Relaxed crystal structures

(NH4)3CsGe4Br12 (R3), relaxed in r2SCAN+rVV10:
{"group": "R3", "cell": {"a": 15.506, "c": 9.825}, "sites": [["Cs", "3a", 0, 0, -0.025], ["Ge", "3a", 0, 0, 0.4569], ["Ge", "9b", 0.335, 0.1726, 0.1178], ["Br", "9b", 0.1585, 0.051, 0.3188], ["Br", "9b", 0.0182, -0.2432, 0.0328], ["Br", "9b", -0.0346, 0.2267, -0.0621], ["Br", "9b", -0.1721, -0.0494, -0.3439], ["N", "9b", -0.3165, -0.1399, 0.3372], ["H", "9b", -0.3508, -0.1852, 0.4203], ["H", "9b", -0.2481, -0.1348, 0.3229], ["H", "9b", -0.3077, -0.0704, 0.3533], ["H", "9b", -0.3597, -0.1694, 0.2525]]}

(NH4)3RbGe4Br12 (P1), relaxed in r2SCAN+rVV10:
{"group": "P1", "cell": {"a": 7.939, "b": 11.157, "c": 7.558, "alpha": 90.16, "beta": 90.1, "gamma": 90.06}, "sites": [["Rb", "1a", 0.4133, 0.7505, 0.4688], ["Ge", "1a", 0.0173, 0.0164, 0.4839], ["Ge", "1a", 0.959, 0.5176, 0.514], ["Ge", "1a", 0.522, 0.016, 0.0128], ["Ge", "1a", 0.4635, 0.5164, 0.9842], ["Br", "1a", 0.49, 0.2424, 0.0652], ["Br", "1a", 0.4897, 0.7419, 0.9319], ["Br", "1a", 0.9922, 0.243, 0.4336], ["Br", "1a", -0.0191, 0.7443, 0.57], ["Br", "1a", 0.2873, 0.0342, 0.6727], ["Br", "1a", 0.695, 0.5329, 0.325], ["Br", "1a", 0.7878, 0.0359, 0.8234], ["Br", "1a", 0.1945, 0.5355, 0.1738], ["Br", "1a", 0.3105, 0.47, 0.6968], ["Br", "1a", 0.675, 0.9725, 0.2998], ["Br", "1a", 0.8092, 0.4693, 0.8024], ["Br", "1a", 0.1709, 0.969, 0.1968], ["N", "1a", 0.058, 0.25, 0.9856], ["N", "1a", 0.9196, 0.7487, 0.0164], ["N", "1a", 0.5585, 0.2498, 0.5131], ["H", "1a", 0.0348, 0.255, 0.1197], ["H", "1a", 0.1857, 0.2422, 0.9676], ["H", "1a", 1.0132, 0.3262, 0.925], ["H", "1a", 0.9962, 0.1762, 0.9346], ["H", "1a", 0.9428, 0.7536, 0.8822], ["H", "1a", 0.7918, 0.7407, 0.0341], ["H", "1a", -0.0358, 0.825, 0.0775], ["H", "1a", -0.0187, 0.675, 0.0668], ["H", "1a", 0.535, 0.2542, 0.379], ["H", "1a", 0.6864, 0.2426, 0.5313], ["H", "1a", 0.5135, 0.3261, 0.5737], ["H", "1a", 0.4976, 0.176, 0.564]]}

NaLiZnGeSe4 (I-4), relaxed in r2SCAN+rVV10:
{"group": "I-4", "cell": {"a": 6.367, "c": 9.595}, "sites": [["Na", "2a", 0, 0, 0], ["Li", "2c", 0, 0.5, 0.25], ["Ge", "2b", 0, 0, 0.5], ["Zn", "2d", 0, 0.5, 0.75], ["Se", "8g", 0.2904, 0.2749, 0.1364]]}

NaLiHgGeSe4 (I-4), relaxed in r2SCAN+rVV10:
{"group": "I-4", "cell": {"a": 6.437, "c": 10.05}, "sites": [["Na", "2a", 0, 0, 0], ["Li", "2c", 0, 0.5, 0.25], ["Ge", "2b", 0, 0, 0.5], ["Hg", "2d", 0, 0.5, 0.75], ["Se", "8g", 0.275, 0.2925, 0.1283]]}

Na3LiCd2Ge2Se8 (P-4), relaxed in r2SCAN+rVV10:
{"group": "P-4", "cell": {"a": 6.649, "c": 9.678}, "sites": [["Li", "1a", 0, 0, 0], ["Na", "1d", 0.5, 0.5, 0.5], ["Na", "2g", 0, 0.5, 0.7888], ["Cd", "1b", 0, 0, 0.5], ["Cd", "1c", 0.5, 0.5, 0], ["Ge", "2g", 0, 0.5, 0.2436], ["Se", "4h", 0.2877, 0.7951, 0.8914], ["Se", "4h", 0.79, 0.2753, 0.3647]]}
